Relaxed surfaces of Cu3O4 (P21/c)

Miller indices refer to the conventional cell with roughly a = 3.3 Å, b = 8.4 Å, c = 5.2 Å, beta = 106.1°. A slab's termination, or an adsorbate's site, needn't be the most stable one. Unless it was free, the lattice is the bulk crystal's, which may come from another functional.

A (100) slab (24 Cu and 32 O atoms, net moment 3 μB), relaxed in r2SCAN:
56
Lattice="5.153 0 0 0 8.4379 0 0 0 27.1894" pbc="T T F"
O 1.336 6.261 7.064
O 3.729 6.373 7.214
Cu 2.523 5.052 7.7
Cu 2.415 7.499 7.922
Cu 5.132 5.471 8.004
O 1.162 4.074 8.558
O 3.857 4.366 8.672
O 0.989 8.248 8.675
O 3.347 0.423 8.788
Cu 4.425 2.824 9.386
Cu 1.8 1.18 9.469
O 2.691 2.586 10.226
O 0.191 1.521 10.251
Cu 1.8 4.209 10.324
Cu 4.367 8.337 10.29
O 0.831 5.772 10.535
O 3.399 6.757 10.512
Cu 4.322 5.358 11.319
Cu 1.759 7.173 11.294
O 0.164 7.955 11.848
O 2.724 4.54 11.904
O 2.469 0.272 12.064
O 5.034 3.796 12.077
Cu 0.875 1.109 12.599
Cu 3.45 2.958 12.609
O 4.372 1.537 13.357
O 1.8 2.527 13.363
Cu 0.893 4.14 13.598
Cu 3.469 8.358 13.592
O 5.144 5.756 13.832
O 2.563 6.746 13.826
Cu 3.488 5.328 14.59
Cu 0.913 7.177 14.58
O 1.894 4.491 15.126
O 4.482 8.015 15.112
O 1.638 0.321 15.285
O 4.199 3.736 15.342
Cu 0.04 1.139 15.87
Cu 2.603 2.954 15.895
O 3.532 1.553 16.655
O 0.964 2.538 16.677
Cu 5.149 4.118 16.899
O 4.172 5.74 16.938
Cu 2.562 8.428 16.865
O 1.671 6.805 16.964
Cu 2.562 5.399 17.72
Cu 5.091 7.043 17.803
O 1.015 4.642 18.401
O 0.505 0.147 18.517
O 3.373 4.029 18.514
O 3.201 8.293 18.632
Cu 4.384 1.252 19.185
Cu 1.948 3.28 19.267
Cu 1.839 0.833 19.489
O 0.633 2.154 19.975
O 3.026 2.042 20.126

A (100) slab (24 Cu and 32 O atoms, net moment 7.5 μB), relaxed in r2SCAN:
56
Lattice="5.153 0 0 0 8.4379 0 0 0 26.9741" pbc="T T F"
O 4.09 0.254 7.193
O 1.514 3.965 7.193
Cu 2.729 1.199 7.758
Cu 0.153 3.02 7.758
O 0.982 1.434 8.317
O 3.558 2.785 8.317
Cu 2.588 4.316 8.579
Cu 0.012 8.341 8.579
O 1.637 5.894 8.84
O 4.214 6.763 8.84
Cu 0.015 5.41 9.598
Cu 2.592 7.247 9.598
O 3.587 4.634 10.138
O 1.01 8.023 10.138
O 3.319 0.36 10.319
O 0.742 3.859 10.319
Cu 1.714 1.189 10.843
Cu 4.291 3.03 10.843
O 0.062 1.611 11.602
O 2.638 2.608 11.602
Cu 4.307 0 11.854
Cu 1.73 4.219 11.854
O 0.817 5.831 12.088
O 3.394 6.826 12.088
Cu 4.319 5.414 12.847
Cu 1.742 7.242 12.847
O 2.735 4.576 13.379
O 0.158 8.081 13.379
O 2.469 0.357 13.595
O 5.046 3.862 13.595
Cu 0.885 1.196 14.127
Cu 3.462 3.023 14.127
O 4.387 1.612 14.886
O 1.81 2.607 14.886
Cu 3.474 0 15.12
Cu 0.898 4.219 15.12
O 5.143 5.83 15.373
O 2.566 6.827 15.373
Cu 3.49 5.408 16.131
Cu 0.913 7.249 16.131
O 1.886 4.579 16.655
O 4.462 8.078 16.655
O 1.617 0.415 16.836
O 4.194 3.804 16.836
Cu 0.036 1.191 17.376
Cu 2.613 3.028 17.376
O 3.567 1.675 18.134
O 0.99 2.544 18.134
Cu 2.616 0.097 18.395
Cu 0.039 4.122 18.395
O 4.222 5.653 18.657
O 1.646 7.004 18.657
Cu 2.475 5.418 19.216
Cu 5.052 7.239 19.216
O 1.114 4.473 19.781
O 3.69 8.184 19.781

A (10-1) slab (24 Cu and 32 O atoms, net moment 6.4 μB), relaxed in r2SCAN:
56
Lattice="5.4065 0 0 0 8.4379 0 0 0 26.5749" pbc="T T F"
O 1.718 0.622 7.316
O 4.189 0.625 7.399
O 1.463 6.614 7.54
Cu 2.982 7.672 7.525
Cu 0.277 8.029 7.731
Cu 2.856 1.6 8.425
O 4.514 6.757 8.438
Cu 0.567 5.493 8.697
O 1.675 3.96 8.798
O 4.05 2.792 8.968
Cu 3.33 4.328 9.516
O 1.803 1.664 10.037
Cu 0.641 3.084 10.1
O 5.055 4.68 10.081
O 2.674 5.936 10.187
Cu 3.884 7.321 10.178
O 4.965 0.41 10.32
Cu 1.271 0.102 10.92
O 2.987 8.217 11.565
Cu 4.042 1.287 11.693
O 0.686 6.904 11.69
O 5.261 2.668 11.764
Cu 1.866 5.489 11.78
O 2.914 3.94 11.912
Cu 4.644 4.285 12.527
O 0.952 4.65 13.157
O 3.196 1.701 13.313
Cu 1.994 3.106 13.287
O 4.048 5.92 13.262
Cu 5.25 7.325 13.288
O 0.886 0.431 13.418
Cu 2.6 0.066 14.048
O 4.329 8.159 14.663
Cu 5.378 1.271 14.795
O 1.983 6.887 14.811
O 1.151 2.685 14.885
Cu 3.201 5.506 14.882
O 4.257 3.998 15.01
Cu 0.566 4.321 15.655
O 2.279 4.629 16.255
O 4.57 1.717 16.388
Cu 3.36 3.102 16.397
O 2.189 0.461 16.494
O 0.035 5.883 16.538
Cu 1.196 7.303 16.475
Cu 3.914 0.109 17.058
O 3.194 7.011 17.607
O 0.163 8.178 17.777
Cu 1.27 1.274 17.878
O 2.73 2.538 18.137
Cu 4.388 5.819 18.15
Cu 1.56 3.81 18.844
O 0.375 2.395 19.034
Cu 4.262 3.453 19.05
O 3.055 4.844 19.176
O 0.12 4.841 19.259

A (11-1) slab (24 Cu and 32 O atoms, net moment 6.5 μB), relaxed in r2SCAN:
56
Lattice="5.4065 0 0 -1.2973 8.9926 0 0 0 26.2474" pbc="T T F"
O 0.461 6.609 7.275
Cu 1.492 7.855 7.947
O 0.306 4.172 7.988
Cu -0.696 5.733 8.304
O 3.697 0.466 8.36
O 0.578 1.696 8.822
Cu 1.931 4.44 8.773
O 3.534 7.152 8.754
Cu 4.1 8.987 8.822
Cu 4.774 3.005 9.057
O 3.698 4.508 9.249
O 0.356 8.455 9.343
Cu 2.709 0.855 9.897
O 1.408 5.775 10.046
O 3.901 2.141 10.436
Cu 2.698 7.011 10.514
O 1.616 3.327 10.967
O 3.702 8.453 11.223
Cu 0.579 4.813 11.374
O 1.908 0.708 11.574
Cu 3.331 3.441 11.661
Cu 0.015 7.919 11.671
O -0.614 6.148 11.796
Cu 0.682 2.036 11.964
O 1.737 7.378 12.115
O -0.361 3.549 12.354
Cu 2.759 8.767 12.794
O 2.751 4.693 12.913
O 5.25 1.075 13.335
Cu 3.945 5.992 13.453
O 2.955 2.218 13.893
O -0.439 7.382 14.132
Cu 1.912 3.731 14.283
O 1.912 8.612 14.451
Cu 4.67 2.327 14.587
Cu 1.282 6.841 14.576
O 0.687 5.059 14.674
Cu 2.015 0.954 14.873
O 3.001 6.306 15.025
O 0.979 2.44 15.28
Cu 4.006 7.748 15.733
O 4.1 3.626 15.811
O -0.11 8.984 16.202
Cu -0.114 4.912 16.35
O 0.941 6.305 16.905
O 4.303 1.259 16.998
Cu 3.227 2.762 17.19
O 2.016 4.072 17.426
Cu 2.604 5.773 17.426
Cu 0.664 1.327 17.474
O 3.17 7.608 17.494
Cu 3.29 0.034 17.943
O 4.304 5.301 17.888
O 2.288 1.595 18.259
Cu -0.195 6.905 18.3
O 0.836 8.15 18.973

A (110) slab (24 Cu and 32 O atoms, net moment 4.9 μB), relaxed in r2SCAN with the first 24 atoms held:
56
Lattice="5.153 0 0 0.8418 9.0466 0 0 0 26.0806" pbc="T T F"
O 1.663 5.36 10.901
Cu 1.723 0.295 11.146
O 4.24 6.286 11.258
Cu 5.165 4.695 11.463
O 0.733 2.971 11.604
Cu 5.153 7.87 11.634
O 3.578 3.723 11.664
Cu 4.3 1.998 11.805
O 0.072 0.408 12.01
Cu 2.588 6.399 12.122
O 2.648 1.333 12.368
O 1.002 6.984 12.925
Cu 1.735 2.759 13.156
O 3.309 7.58 13.386
O 0.821 4.184 13.944
Cu 1.723 8.165 14.189
O 3.398 5.109 14.301
Cu 4.323 3.519 14.506
O 5.044 1.795 14.647
O 2.737 2.546 14.707
Cu 4.311 6.694 14.677
Cu 3.458 0.822 14.848
O 5.225 8.278 15.053
Cu 1.746 5.223 15.165
O 4.093 0.789 7.289
Cu 3.321 5.314 7.604
O 2.351 6.855 7.721
Cu 2.731 1.424 8.195
O 5.007 7.443 8.211
Cu 0.89 5.937 8.401
O 1.759 4.212 8.455
Cu 5.971 9.026 8.508
Cu 5.323 3.148 8.747
O 4.636 4.83 8.726
O 0.985 1.514 8.767
Cu 3.369 7.697 9.03
O 3.638 2.569 9.363
O 1.809 8.186 9.862
Cu 2.643 3.962 10.108
O 4.147 8.764 10.344
O 1.796 0.161 15.404
O 5.325 5.813 15.963
Cu 0.828 1.547 16.222
O 2.494 6.418 16.396
O 5.052 2.987 16.938
Cu 0.946 7.028 17.187
O 4.047 0.697 17.369
Cu 3.4 2.363 17.481
O 2.591 4.027 17.553
Cu 3.534 5.621 17.748
O 1.833 1.429 17.772
Cu 3.432 8.756 17.816
O 4.433 7.238 18.004
Cu 0.825 4.132 18.087
O 1.895 7.98 18.349
O 4.65 4.891 18.936
